Relaxed structures: R3c LiNbO3(11-20) on P41212 MgAs4(103)

3 cells of LiNbO3(11-20) on 1 of MgAs4(103), with [1-10-1] along [010]; the film is strained by +4.9% and −4.6% in the plane and +0.3% along its normal. The learned potential PET-MAD placed the film on the substrate, for up to three pairs of terminations. DFT then relaxed up to 6 Å on each side of the interface, with the rest of the substrate held and the rest of the film rigid, and the same atoms of each slab alone.

The strained slab of R3c LiNbO3(11-20) alone (48 Li, 48 Nb and 144 O atoms), relaxed in r2SCAN+rVV10:
240
Lattice="5.4005 0 0 0 22.6622 0 0 0 33.6" pbc="T T F"
O 1.089 0.096 6.763
O 1.022 11.228 6.906
O 1.028 18.966 6.939
O 1.101 3.193 6.985
O 4.668 7.391 7.019
O 4.564 15.19 7.035
O 2.918 5.237 7.164
O 3.139 12.842 7.22
O 3.198 20.579 7.184
Li 5.395 1.604 7.522
Li 5.28 12.681 7.599
Li 5.159 20.306 7.619
O 3.305 1.507 7.696
Li 0.24 5.207 7.697
O 2.53 8.992 7.749
Nb 2.651 3.365 7.832
Nb 3.133 7.033 7.849
Nb 2.505 10.991 7.824
Li 0.457 16.346 7.843
O 2.439 16.672 7.771
Nb 2.464 22.248 7.755
Li 0.539 8.584 7.87
Nb 3.078 14.662 7.854
Nb 2.492 18.635 7.858
O 4.605 3.857 8.8
O 1.183 6.655 8.828
O 4.455 11.273 8.827
O 1.153 14.225 8.806
O 4.426 18.879 8.831
O 1.266 21.527 9.05
O 3.852 22.098 9.432
O 1.967 3.632 9.537
O 3.831 6.706 9.54
O 1.847 11.21 9.534
O 3.787 14.335 9.541
O 1.818 18.792 9.568
O 0.403 1.476 9.737
O 0.262 9.007 9.808
O 0.24 16.593 9.807
Nb 0.018 3.435 10.403
Nb 0.175 7.216 10.425
Nb 5.342 11.005 10.423
Nb 0.15 14.813 10.396
Nb 5.323 18.606 10.442
Nb 5.391 22.389 10.401
Li 2.448 5.443 10.452
Li 2.398 13.065 10.462
Li 2.442 20.792 10.483
Li 2.335 9.377 10.641
Li 2.312 16.958 10.633
Li 2.358 1.753 10.671
O 0.317 5.21 11.039
O 0.237 12.773 11.018
O 0.107 20.353 11.079
O 3.979 2.775 11.444
O 1.888 7.566 11.388
O 1.859 15.106 11.39
O 1.881 22.646 11.426
O 3.932 10.301 11.479
O 3.92 17.851 11.479
O 1.287 2.826 12.017
O 1.26 10.396 12.019
O 1.242 17.967 12.023
O 4.583 7.462 12.08
O 4.569 15.024 12.072
O 4.604 22.648 12.102
O 2.96 5.22 12.37
O 2.96 12.775 12.37
O 2.96 20.328 12.37
Li 5.145 1.783 13.01
Nb 2.756 3.482 13.007
Li 5.142 5.563 13.049
Li 5.145 9.337 13.01
Nb 2.756 11.037 13.007
Li 5.142 13.117 13.049
Li 5.145 16.891 13.01
Nb 2.756 18.591 13.007
Li 5.142 20.671 13.049
Nb 2.756 7.26 13.053
Nb 2.756 14.814 13.053
Nb 2.756 22.368 13.053
O 2.962 1.443 13.691
O 2.962 8.997 13.691
O 2.962 16.551 13.691
O 4.608 3.746 13.949
O 4.608 11.3 13.949
O 4.608 18.854 13.949
O 1.285 6.574 14.05
O 1.285 14.128 14.05
O 1.285 21.682 14.05
O 3.985 6.572 14.575
O 3.985 14.126 14.575
O 3.985 21.68 14.575
O 1.907 3.742 14.676
O 1.907 11.296 14.676
O 1.907 18.85 14.676
O 0.26 1.443 14.934
O 0.26 8.997 14.934
O 0.26 16.552 14.934
Li 2.442 1.786 15.614
Nb 0.056 3.483 15.617
Li 2.445 5.56 15.574
Nb 0.055 7.26 15.572
Li 2.442 9.34 15.614
Nb 0.056 11.037 15.617
Li 2.445 13.114 15.574
Nb 0.055 14.814 15.572
Li 2.442 16.894 15.614
Nb 0.056 18.591 15.617
Li 2.445 20.668 15.574
Nb 0.055 22.368 15.572
O 0.262 5.22 16.256
O 0.262 12.774 16.256
O 0.262 20.328 16.256
O 1.907 7.523 16.514
O 1.907 15.077 16.514
O 1.907 22.631 16.514
O 3.985 2.797 16.614
O 3.985 10.351 16.614
O 3.985 17.905 16.614
O 1.284 2.795 17.14
O 1.284 10.349 17.14
O 1.284 17.903 17.14
O 4.607 7.519 17.24
O 4.607 15.073 17.24
O 4.607 22.627 17.24
O 2.96 5.22 17.498
O 2.96 12.775 17.498
O 2.96 20.328 17.498
Li 5.145 1.783 18.139
Nb 2.756 3.482 18.136
Li 5.145 9.337 18.139
Nb 2.756 11.037 18.136
Li 5.145 16.891 18.139
Nb 2.756 18.591 18.136
Li 5.142 5.563 18.178
Nb 2.756 7.26 18.181
Li 5.142 13.117 18.178
Nb 2.756 14.814 18.181
Li 5.142 20.671 18.178
Nb 2.756 22.368 18.181
O 2.962 1.443 18.82
O 2.962 8.997 18.82
O 2.962 16.551 18.82
O 4.608 3.746 19.078
O 4.608 11.3 19.078
O 4.608 18.854 19.078
O 1.285 6.574 19.179
O 1.285 14.128 19.179
O 1.285 21.682 19.179
O 3.985 6.572 19.704
O 3.985 14.126 19.704
O 3.985 21.68 19.704
O 1.907 3.742 19.805
O 1.907 11.296 19.805
O 1.907 18.85 19.805
O 0.26 1.443 20.063
O 0.26 8.997 20.063
O 0.26 16.552 20.063
Li 2.442 1.786 20.743
Nb 0.056 3.483 20.746
Li 2.445 5.56 20.703
Nb 0.055 7.26 20.7
Li 2.442 9.34 20.743
Nb 0.056 11.037 20.746
Li 2.445 13.114 20.703
Nb 0.055 14.814 20.7
Li 2.442 16.894 20.743
Nb 0.056 18.591 20.746
Li 2.445 20.668 20.703
Nb 0.055 22.368 20.7
O 0.262 5.22 21.385
O 0.262 12.774 21.385
O 0.262 20.328 21.385
O 3.969 2.839 21.738
O 1.875 7.474 21.67
O 3.969 10.393 21.738
O 1.875 15.028 21.67
O 3.969 17.947 21.738
O 1.875 22.582 21.67
O 1.243 2.767 22.282
O 1.243 10.321 22.282
O 1.243 17.875 22.282
O 4.568 0.028 22.354
O 4.568 7.582 22.354
O 4.568 15.136 22.354
O 2.965 5.203 22.689
O 2.965 12.757 22.689
O 2.965 20.311 22.689
Li 5.053 1.83 23.086
Li 5.053 9.384 23.086
Li 5.053 16.938 23.086
Nb 2.639 3.477 23.339
Li 5.071 5.466 23.284
Nb 2.867 7.253 23.338
Nb 2.639 11.031 23.339
Li 5.071 13.02 23.284
Nb 2.867 14.807 23.338
Nb 2.639 18.585 23.339
Li 5.071 20.575 23.284
Nb 2.867 22.361 23.338
O 2.888 1.458 23.969
O 2.888 9.012 23.969
O 2.888 16.566 23.969
O 4.558 3.549 24.199
O 1.151 6.607 24.189
O 4.558 11.103 24.199
O 1.151 14.161 24.189
O 4.558 18.657 24.199
O 1.151 21.715 24.189
O 3.938 6.625 24.824
O 3.938 14.18 24.824
O 3.938 21.734 24.824
O 1.817 3.749 24.991
O 1.817 11.303 24.991
O 1.817 18.857 24.991
O 0.471 1.364 25.909
Li 2.432 1.755 25.86
Nb 5.186 3.309 25.927
Nb 0.424 6.946 25.861
O 0.471 8.918 25.909
Li 2.432 9.309 25.86
Nb 5.186 10.863 25.927
Nb 0.424 14.5 25.861
O 0.471 16.472 25.909
Li 2.432 16.863 25.86
Nb 5.186 18.417 25.927
Nb 0.424 22.054 25.861
Li 3.086 5.408 26.128
Li 3.086 12.962 26.128
Li 3.086 20.516 26.128
O 5.156 5.124 26.552
O 5.156 12.678 26.552
O 5.156 20.232 26.552
O 3.729 2.79 26.781
O 1.89 6.722 26.828
O 3.729 10.344 26.781
O 1.89 14.276 26.828
O 3.729 17.898 26.781
O 1.89 21.83 26.828

The interface (96 As, 48 Li, 24 Mg, 48 Nb and 144 O atoms), relaxed in r2SCAN+rVV10:
360
Lattice="5.4005 0 0 0 22.6622 0 0 0 60.48" pbc="T T F"
As 1.636 2.958 7.607
As 1.744 5.447 7.704
As 5.091 4.253 8.143
As 2.862 12.7 9.028
As 3.184 22.543 9.207
As 4.628 11.218 9.307
As 2.414 2.11 9.812
As 2.765 6.189 9.835
Mg 3.554 8.75 10.056
As 0.03 18.384 10.403
Mg 1.513 20.619 10.445
Mg 4.323 4.029 10.676
As 4.935 22.468 10.88
As 2.07 13.465 11.156
As 0.527 1.971 11.319
Mg 1.09 16.15 11.305
As 0.955 6.01 11.434
As 0.218 11.796 11.453
As 1.629 9.77 11.624
As 5.285 8.143 11.895
As 4.646 18.792 12.656
As 2.699 20.279 12.724
As 3.152 16.83 12.951
As 3.65 22.461 12.989
As 3.225 3.824 13.105
As 4.836 15.113 13.093
Mg 3.676 12.701 13.378
As 2.334 6.024 13.499
As 2.802 10.166 13.711
Mg 1.628 1.733 13.801
Mg 4.334 7.981 14.367
As 0.124 22.25 14.47
As 5.04 3.716 14.693
Mg 1.066 19.718 14.764
As 0.538 5.922 15.124
As 2.162 17.253 15.124
As 0.946 9.928 15.228
As 0.361 15.625 15.259
As 1.754 13.585 15.351
As 5.277 12.079 15.605
As 2.577 1.518 16.358
As 4.455 0.012 16.612
As 3.646 3.669 16.735
As 3.061 20.635 16.704
As 3.238 7.676 16.839
As 4.862 19.007 16.839
Mg 3.766 16.542 17.199
As 2.34 9.882 17.27
As 2.824 14.01 17.493
Mg 1.634 5.617 17.596
Mg 4.334 11.842 18.143
As 0.124 3.448 18.246
Mg 1.066 0.917 18.54
As 5.04 7.577 18.47
As 0.538 9.783 18.9
As 2.162 21.114 18.9
As 0.946 13.789 19.004
As 0.361 19.486 19.035
As 1.754 17.446 19.127
As 5.277 15.94 19.382
As 2.577 5.379 20.134
As 4.455 3.873 20.388
As 3.061 1.833 20.48
As 3.646 7.53 20.511
As 4.862 0.206 20.615
As 3.238 11.536 20.615
As 2.34 13.742 21.046
Mg 3.766 20.403 20.975
As 2.824 17.871 21.269
Mg 1.634 9.478 21.372
Mg 4.334 15.703 21.919
As 0.124 7.309 22.022
As 5.04 11.438 22.246
Mg 1.066 4.777 22.316
As 2.162 2.313 22.676
As 0.538 13.644 22.676
As 0.361 0.685 22.811
As 0.946 17.65 22.78
As 1.754 21.307 22.903
As 5.277 19.801 23.158
As 2.577 9.24 23.91
As 4.455 7.734 24.164
As 3.061 5.694 24.257
As 3.646 11.391 24.287
As 4.862 4.067 24.391
As 3.238 15.397 24.391
Mg 3.766 1.602 24.751
As 2.34 17.603 24.822
As 2.824 21.732 25.045
Mg 1.634 13.339 25.148
Mg 4.312 19.583 25.669
As 0.097 11.163 25.842
As 5.032 15.28 26.026
Mg 1.007 8.615 26.09
As 2.156 6.177 26.441
As 0.511 17.499 26.436
As 0.907 21.572 26.505
As 0.43 4.494 26.573
As 5.343 1.085 26.818
As 1.901 2.538 26.911
As 2.545 13.062 27.806
As 4.375 11.479 27.982
As 4.801 7.759 28.113
As 2.983 9.431 28.09
As 3.675 15.219 28.106
As 3.115 19.38 28.116
Mg 3.807 5.165 28.282
As 2.236 21.592 28.567
Mg 1.613 17.235 28.862
Mg 4.205 0.941 29.161
As 2.549 3.017 29.227
As 0.206 15.005 29.581
As 5.014 19.377 29.617
Mg 0.847 12.253 29.924
As 0.438 21.555 30.224
As 0.255 8.188 30.298
As 2.057 9.738 30.334
As 2.611 17.14 31.38
As 4.291 15.395 31.586
As 3.558 19.391 31.565
O 0.555 12.35 31.87
O 4.826 4.667 32.693
O 5.299 16.415 32.713
O 4.979 1.526 32.817
O 4.923 19.389 32.781
O 5.001 9.233 32.961
O 1.509 6.885 33.112
O 1.575 22.116 33.174
O 1.733 14.431 33.273
Li 3.789 3.043 33.469
O 1.678 3.243 33.646
Nb 0.854 5.121 33.623
Nb 1.089 12.641 33.562
Nb 1.077 1.322 33.725
Nb 1.024 20.282 33.677
Nb 1.104 8.811 33.752
O 1.747 10.719 33.847
Nb 1.427 16.404 33.847
Li 4.24 17.814 33.801
Li 3.424 6.715 33.918
Li 3.658 10.217 33.882
Li 3.532 14.303 34.029
Li 3.447 21.974 33.953
O 1.447 18.334 34.154
O 4.99 13.082 34.562
O 3.24 16.119 34.63
O 3.049 0.994 34.723
O 3.087 8.447 34.738
O 5.171 20.974 34.88
O 5.177 5.832 34.992
O 2.471 20.542 35.13
O 2.447 5.422 35.233
O 2.392 12.944 35.299
O 0.394 1.085 35.438
O 0.423 8.547 35.469
O 0.487 16.084 35.462
O 4.248 3.248 35.654
O 4.232 10.738 35.708
O 4.272 18.348 35.693
Nb 3.877 1.268 36.344
Nb 3.884 4.972 36.327
Li 0.971 6.636 36.343
Nb 3.89 12.484 36.323
Li 0.959 18.134 36.307
Nb 3.925 20.117 36.303
Nb 3.9 8.743 36.394
Li 0.938 14.19 36.363
Nb 4.003 16.367 36.409
Li 0.851 21.862 36.367
Li 0.852 10.456 36.487
Li 0.825 2.915 36.556
O 4.13 14.533 36.854
O 4.072 22.146 36.949
O 4.061 7.003 37.037
O 0.377 4.694 37.317
O 0.383 12.306 37.265
O 2.467 16.988 37.347
O 0.355 19.836 37.299
O 2.433 1.952 37.374
O 2.442 9.48 37.377
O 5.146 1.869 37.926
O 5.148 9.432 37.93
O 5.124 16.981 37.942
O 3.075 4.714 38.007
O 3.074 12.264 37.996
O 3.04 19.845 37.954
O 1.435 7.025 38.271
O 1.435 14.579 38.271
O 1.435 22.133 38.271
Nb 1.23 1.208 38.908
Li 3.62 2.908 38.911
Nb 1.23 8.762 38.908
Li 3.62 10.462 38.911
Nb 1.23 16.317 38.908
Li 3.62 18.016 38.911
Nb 1.23 4.985 38.954
Li 3.617 6.682 38.951
Nb 1.23 12.539 38.954
Li 3.617 14.236 38.951
Nb 1.23 20.093 38.954
Li 3.617 21.79 38.951
O 1.436 3.248 39.593
O 1.436 10.802 39.593
O 1.436 18.356 39.593
O 3.082 0.945 39.85
O 3.082 8.499 39.85
O 3.082 16.053 39.85
O 5.16 5.671 39.951
O 5.16 13.225 39.951
O 5.16 20.779 39.951
O 2.459 5.673 40.477
O 2.459 13.227 40.477
O 2.459 20.782 40.477
O 0.382 0.949 40.577
O 0.382 8.503 40.577
O 0.382 16.057 40.577
O 4.135 3.248 40.835
O 4.135 10.802 40.835
O 4.135 18.356 40.835
Nb 3.931 1.208 41.519
Li 0.917 2.905 41.515
Nb 3.93 4.986 41.473
Li 0.919 6.685 41.476
Nb 3.931 8.762 41.519
Li 0.917 10.459 41.515
Nb 3.93 12.54 41.473
Li 0.919 14.239 41.476
Nb 3.931 16.316 41.519
Li 0.917 18.013 41.515
Nb 3.93 20.094 41.473
Li 0.919 21.793 41.476
O 4.137 7.025 42.157
O 4.137 14.579 42.157
O 4.137 22.133 42.157
O 0.382 4.722 42.415
O 0.382 12.277 42.415
O 0.382 19.831 42.415
O 2.46 1.894 42.516
O 2.46 9.448 42.516
O 2.46 17.002 42.516
O 5.159 1.896 43.041
O 5.159 9.45 43.041
O 5.159 17.005 43.041
O 3.082 4.726 43.141
O 3.082 12.28 43.141
O 3.082 19.834 43.141
O 1.435 7.025 43.4
O 1.435 14.579 43.4
O 1.435 22.133 43.4
Nb 1.23 1.208 44.037
Li 3.62 2.908 44.04
Nb 1.23 8.762 44.037
Li 3.62 10.462 44.04
Nb 1.23 16.317 44.037
Li 3.62 18.016 44.04
Nb 1.23 4.985 44.083
Li 3.617 6.682 44.08
Nb 1.23 12.539 44.083
Li 3.617 14.236 44.08
Nb 1.23 20.093 44.083
Li 3.617 21.79 44.08
O 1.436 3.248 44.722
O 1.436 10.802 44.722
O 1.436 18.356 44.722
O 3.082 0.945 44.979
O 3.082 8.499 44.979
O 3.082 16.053 44.979
O 5.16 5.671 45.08
O 5.16 13.225 45.08
O 5.16 20.779 45.08
O 2.459 5.673 45.606
O 2.459 13.227 45.606
O 2.459 20.782 45.606
O 0.382 0.949 45.706
O 0.382 8.503 45.706
O 0.382 16.057 45.706
O 4.135 3.248 45.964
O 4.135 10.802 45.964
O 4.135 18.356 45.964
Nb 3.931 1.208 46.647
Li 0.917 2.905 46.644
Nb 3.93 4.986 46.602
Li 0.919 6.685 46.605
Nb 3.931 8.762 46.647
Li 0.917 10.459 46.644
Nb 3.93 12.54 46.602
Li 0.919 14.239 46.605
Nb 3.931 16.316 46.647
Li 0.917 18.013 46.644
Nb 3.93 20.094 46.602
Li 0.919 21.793 46.605
O 4.137 7.025 47.286
O 4.137 14.579 47.286
O 4.137 22.133 47.286
O 0.391 4.721 47.549
O 0.391 12.275 47.549
O 0.391 19.829 47.549
O 2.462 1.87 47.643
O 2.462 9.424 47.643
O 2.462 16.978 47.643
O 5.152 1.939 48.191
O 5.152 9.493 48.191
O 5.152 17.047 48.191
O 3.101 4.703 48.255
O 3.101 12.257 48.255
O 3.101 19.811 48.255
O 1.361 7.035 48.565
O 1.361 14.589 48.565
O 1.361 22.143 48.565
Li 3.527 2.894 49.017
Li 3.527 10.449 49.017
Li 3.527 18.003 49.017
Nb 1.188 1.228 49.209
Nb 1.206 4.972 49.221
Li 3.683 6.633 49.201
Nb 1.188 8.782 49.209
Nb 1.206 12.526 49.221
Li 3.683 14.188 49.201
Nb 1.188 16.336 49.209
Nb 1.206 20.08 49.221
Li 3.683 21.742 49.201
O 1.551 3.248 49.91
O 1.551 10.802 49.91
O 1.551 18.356 49.91
O 3.126 1.067 50.122
O 3.126 8.621 50.122
O 3.126 16.175 50.122
O 5.188 5.436 50.333
O 5.188 12.991 50.333
O 5.188 20.544 50.333
O 2.515 5.836 50.571
O 2.515 13.39 50.571
O 2.515 20.944 50.571
O 0.393 0.906 50.853
O 0.393 8.46 50.853
O 0.393 16.014 50.853
Li 0.768 6.737 51.603
Li 0.768 14.291 51.603
Li 0.768 21.845 51.603
Nb 3.821 1.272 51.825
Nb 3.821 8.826 51.825
Nb 3.821 16.381 51.825
O 4.431 3.197 51.882
Nb 3.612 5.115 51.914
O 4.431 10.752 51.882
Nb 3.612 12.669 51.914
O 4.431 18.306 51.882
Nb 3.612 20.223 51.914
Li 1.119 3.018 51.96
Li 1.119 10.572 51.96
Li 1.119 18.126 51.96
O 4.255 6.88 52.477
O 4.255 14.434 52.477
O 4.255 21.988 52.477
O 2.339 1.538 52.724
O 2.339 9.092 52.724
O 2.339 16.646 52.724
O 2.202 4.624 52.852
O 2.202 12.178 52.852
O 2.202 19.732 52.852
